Relaxed point defects in CaY2S4 (Fd-3m)

Each is one defect in a periodic cell, named by the atoms that it adds and removes. Nearby atoms may have rearranged, and its site needn't be the most stable one. Unless it was free, the lattice is the bulk crystal's, which may come from another functional.

One interstitial H atom (Ca8HS32Y16, charge +1), loosely relaxed in r2SCAN:
57
Lattice="0 0 11.4849 0 -11.4849 0 11.4849 0 0" pbc="T T T"
Y 8.698 -8.537 0.038
Y 0.009 -5.643 0.009
Y 2.948 -2.785 0.032
S 5.965 -8.749 0.124
S 2.738 -5.515 0.139
S 8.758 -11.319 0.167
S 0.163 -2.73 0.164
Ca 0.379 -11.11 0.384
Ca 7.181 -4.303 1.478
H 2.204 -9.151 2.19
S 5.958 -11.349 2.726
S 0.137 -5.514 2.738
S 8.543 -8.708 2.779
Y 5.851 -8.624 2.845
S 2.775 -2.919 2.776
Y 2.864 -5.608 2.865
Y 0.03 -2.783 2.948
Y 8.688 -11.453 2.95
S 3.009 -8.445 3.012
S 5.586 -5.898 2.98
S 8.776 -2.706 2.976
S 11.436 -0.037 3.087
Ca 10.153 -7.166 4.312
Ca 4.323 -1.327 4.322
S 5.566 -8.515 5.567
S 2.977 -5.901 5.586
Y 5.724 -5.769 5.727
Y 8.574 -2.913 5.686
S 11.339 -2.727 5.685
S 8.75 -0.145 5.688
Y 11.479 -11.482 5.843
S 8.471 -5.665 5.829
S 5.823 -3.022 5.825
Y 2.842 -8.627 5.856
S 2.724 -11.351 5.959
S 0.121 -8.75 5.968
Ca 7.175 -9.995 7.177
Ca 1.476 -4.303 7.182
S 8.384 -3.106 8.384
S 2.775 -8.71 8.545
S 5.828 -5.665 8.472
Y 8.58 -5.803 8.58
Y 5.688 -2.912 8.575
Y 2.946 -11.455 8.689
Y 0.033 -8.541 8.701
S 0.163 -11.323 8.753
S 8.78 -8.514 8.784
S 11.346 -5.804 8.764
S 2.977 -2.708 8.778
S 5.685 -0.145 8.752
Ca 9.88 -1.601 9.882
Ca 4.312 -7.166 10.151
S 8.765 -5.801 11.346
S 5.685 -2.724 11.34
S 3.084 -0.036 11.437
Y 5.84 -11.48 11.481
S 11.449 -8.403 11.45
